Relaxed structures from a DFT study of the reaction AsH3(g) → AsH2* + H* (dissociative adsorption) at the two atoms of one dimer (bare Ge and bare Ge) on clean Si(001)-2×1, with its top layer of Ge

They can include metastable forms and reference structures, such as a clean host or a free molecule. Learned potentials proposed many of the starting structures, and made any amorphous part.

A slab (Ge16H32Si96), relaxed in r2SCAN+rVV10 with the first 64 atoms held:
144
Lattice="15.3748 0 0 0 15.3748 0 0 0 22.5" pbc="T T F"
H 1.922 0.789 6
H 5.766 0.789 6
H 9.609 0.789 6
H 13.453 0.789 6
H 1.922 3.055 6
H 5.766 3.055 6
H 9.609 3.055 6
H 13.453 3.055 6
H 1.922 4.633 6
H 5.766 4.633 6
H 9.609 4.633 6
H 13.453 4.633 6
H 1.922 6.899 6
H 5.766 6.899 6
H 9.609 6.899 6
H 13.453 6.899 6
H 1.922 8.476 6
H 5.766 8.476 6
H 9.609 8.476 6
H 13.453 8.476 6
H 1.922 10.742 6
H 5.766 10.742 6
H 9.609 10.742 6
H 13.453 10.742 6
H 1.922 12.32 6
H 5.766 12.32 6
H 9.609 12.32 6
H 13.453 12.32 6
H 1.922 14.586 6
H 5.766 14.586 6
H 9.609 14.586 6
H 13.453 14.586 6
Si 1.922 1.922 6.968
Si 5.766 1.922 6.968
Si 9.609 1.922 6.968
Si 13.453 1.922 6.968
Si 1.922 5.766 6.968
Si 5.766 5.766 6.968
Si 9.609 5.766 6.968
Si 13.453 5.766 6.968
Si 1.922 9.609 6.968
Si 5.766 9.609 6.968
Si 9.609 9.609 6.968
Si 13.453 9.609 6.968
Si 1.922 13.453 6.968
Si 5.766 13.453 6.968
Si 9.609 13.453 6.968
Si 13.453 13.453 6.968
Si 0 1.922 8.327
Si 3.844 1.922 8.327
Si 7.687 1.922 8.327
Si 11.531 1.922 8.327
Si 0 5.766 8.327
Si 3.844 5.766 8.327
Si 7.687 5.766 8.327
Si 11.531 5.766 8.327
Si 0 9.609 8.327
Si 3.844 9.609 8.327
Si 7.687 9.609 8.327
Si 11.531 9.609 8.327
Si 0 13.453 8.327
Si 3.844 13.453 8.327
Si 7.687 13.453 8.327
Si 11.531 13.453 8.327
Si 3.896 0 9.684
Si 7.675 0 9.684
Si 11.583 0 9.684
Si 15.362 0 9.684
Si 3.857 3.844 9.684
Si 7.636 3.844 9.684
Si 11.544 3.844 9.684
Si 15.323 3.844 9.684
Si 3.895 7.687 9.684
Si 7.675 7.687 9.684
Si 11.583 7.687 9.684
Si 15.362 7.687 9.684
Si 3.857 11.531 9.684
Si 7.636 11.531 9.684
Si 11.544 11.531 9.684
Si 15.323 11.531 9.684
Si 1.946 0 10.963
Si 9.633 -0.001 10.964
Si 1.898 3.844 10.963
Si 9.585 3.842 10.964
Si 1.946 7.688 10.964
Si 9.633 7.686 10.963
Si 1.898 11.531 10.964
Si 9.586 11.53 10.963
Si 5.791 0 11.119
Si 13.478 0 11.119
Si 5.74 3.844 11.119
Si 13.428 3.844 11.119
Si 5.791 7.687 11.119
Si 13.478 7.688 11.119
Si 5.74 11.531 11.119
Si 13.428 11.531 11.119
Si 1.922 1.922 12.3
Si 9.609 1.921 12.301
Si 1.922 5.765 12.3
Si 9.61 5.764 12.3
Si 1.922 9.61 12.3
Si 9.61 9.608 12.3
Si 1.922 13.453 12.3
Si 9.61 13.451 12.3
Si 5.766 1.922 12.514
Si 13.453 1.922 12.514
Si 5.766 5.766 12.515
Si 13.453 5.766 12.515
Si 5.766 9.609 12.514
Si 13.453 9.609 12.514
Si 5.766 13.453 12.515
Si 13.453 13.453 12.515
Si 3.771 1.794 13.792
Si 11.458 1.795 13.792
Si 0.074 2.05 13.792
Si 7.76 2.051 13.793
Si 0.074 5.635 13.792
Si 7.761 5.636 13.793
Si 3.77 5.896 13.792
Si 11.458 5.897 13.793
Si 3.771 9.482 13.792
Si 11.458 9.483 13.792
Si 0.073 9.738 13.792
Si 7.761 9.738 13.792
Si 0.073 13.322 13.793
Si 7.761 13.323 13.792
Si 3.771 13.583 13.793
Si 11.458 13.584 13.793
Ge 0.934 -0.001 14.602
Ge 8.622 0.001 14.601
Ge 2.91 3.845 14.603
Ge 10.598 3.846 14.602
Ge 0.934 7.686 14.601
Ge 8.621 7.687 14.602
Ge 2.911 11.533 14.603
Ge 10.598 11.534 14.603
Ge 3.317 0.001 15.407
Ge 11.004 0.003 15.406
Ge 0.527 3.842 15.407
Ge 8.215 3.844 15.407
Ge 3.317 7.689 15.406
Ge 11.005 7.69 15.407
Ge 0.527 11.53 15.407
Ge 8.214 11.531 15.407

A slab (AsGe16H35Si96), relaxed in r2SCAN+rVV10 with the first 64 atoms held:
148
Lattice="15.3748 0 0 0 15.3748 0 0 0 25" pbc="T T F"
H 1.922 0.789 6
H 5.766 0.789 6
H 9.609 0.789 6
H 13.453 0.789 6
H 1.922 3.055 6
H 5.766 3.055 6
H 9.609 3.055 6
H 13.453 3.055 6
H 1.922 4.633 6
H 5.766 4.633 6
H 9.609 4.633 6
H 13.453 4.633 6
H 1.922 6.899 6
H 5.766 6.899 6
H 9.609 6.899 6
H 13.453 6.899 6
H 1.922 8.476 6
H 5.766 8.476 6
H 9.609 8.476 6
H 13.453 8.476 6
H 1.922 10.742 6
H 5.766 10.742 6
H 9.609 10.742 6
H 13.453 10.742 6
H 1.922 12.32 6
H 5.766 12.32 6
H 9.609 12.32 6
H 13.453 12.32 6
H 1.922 14.586 6
H 5.766 14.586 6
H 9.609 14.586 6
H 13.453 14.586 6
Si 1.922 1.922 6.968
Si 5.766 1.922 6.968
Si 9.609 1.922 6.968
Si 13.453 1.922 6.968
Si 1.922 5.766 6.968
Si 5.766 5.766 6.968
Si 9.609 5.766 6.968
Si 13.453 5.766 6.968
Si 1.922 9.609 6.968
Si 5.766 9.609 6.968
Si 9.609 9.609 6.968
Si 13.453 9.609 6.968
Si 1.922 13.453 6.968
Si 5.766 13.453 6.968
Si 9.609 13.453 6.968
Si 13.453 13.453 6.968
Si 0 1.922 8.327
Si 3.844 1.922 8.327
Si 7.687 1.922 8.327
Si 11.531 1.922 8.327
Si 0 5.766 8.327
Si 3.844 5.766 8.327
Si 7.687 5.766 8.327
Si 11.531 5.766 8.327
Si 0 9.609 8.327
Si 3.844 9.609 8.327
Si 7.687 9.609 8.327
Si 11.531 9.609 8.327
Si 0 13.453 8.327
Si 3.844 13.453 8.327
Si 7.687 13.453 8.327
Si 11.531 13.453 8.327
Si 3.897 0 9.685
Si 7.672 0.003 9.68
Si 11.577 0 9.685
Si 15.36 0 9.684
Si 3.86 3.844 9.685
Si 7.639 3.844 9.686
Si 11.543 3.844 9.683
Si 15.323 3.844 9.684
Si 3.897 7.687 9.685
Si 7.672 7.684 9.68
Si 11.577 7.687 9.685
Si 15.36 7.688 9.684
Si 3.861 11.531 9.685
Si 7.638 11.531 9.683
Si 11.545 11.531 9.681
Si 15.324 11.531 9.684
Si 1.945 0 10.963
Si 9.623 0.001 10.962
Si 1.899 3.844 10.963
Si 9.588 3.843 10.968
Si 1.945 7.688 10.963
Si 9.623 7.686 10.962
Si 1.9 11.531 10.961
Si 9.588 11.531 10.96
Si 5.793 -0.001 11.12
Si 13.475 0 11.119
Si 5.744 3.843 11.122
Si 13.427 3.843 11.119
Si 5.793 7.688 11.12
Si 13.475 7.687 11.119
Si 5.745 11.531 11.121
Si 13.428 11.531 11.117
Si 1.924 1.922 12.3
Si 9.612 1.921 12.303
Si 1.924 5.766 12.3
Si 9.612 5.766 12.302
Si 1.925 9.611 12.3
Si 9.615 9.605 12.286
Si 1.925 13.451 12.299
Si 9.615 13.457 12.285
Si 5.774 1.921 12.517
Si 13.452 1.922 12.514
Si 5.774 5.766 12.518
Si 13.452 5.765 12.515
Si 5.783 9.609 12.517
Si 13.445 9.61 12.513
Si 5.783 13.453 12.517
Si 13.446 13.452 12.514
Si 3.775 1.795 13.79
Si 11.46 1.794 13.797
Si 7.768 2.047 13.801
Si 0.073 2.051 13.79
Si 0.074 5.633 13.791
Si 7.769 5.639 13.801
Si 3.775 5.895 13.791
Si 11.46 5.895 13.797
Si 3.781 9.477 13.787
Si 11.433 9.491 13.762
Si 0.07 9.732 13.786
Si 7.781 9.749 13.795
Si 0.071 13.328 13.786
Si 7.782 13.312 13.794
Si 3.78 13.587 13.787
Si 11.433 13.573 13.761
Ge 0.937 0.002 14.6
Ge 2.912 3.845 14.601
Ge 10.597 3.844 14.608
Ge 0.936 7.683 14.6
Ge 8.639 7.693 14.597
Ge 2.935 11.532 14.599
Ge 8.638 15.368 14.598
Ge 10.704 11.532 14.784
Ge 3.32 0.002 15.403
Ge 0.529 3.842 15.404
Ge 8.216 3.843 15.41
Ge 3.319 7.688 15.403
Ge 11.018 7.702 15.386
Ge 0.55 11.53 15.382
Ge 8.218 11.53 15.436
Ge 11.018 15.361 15.386
H 13.531 11.542 16.751
As 12.027 11.527 16.928
H 11.873 10.36 17.859
H 11.851 12.66 17.895
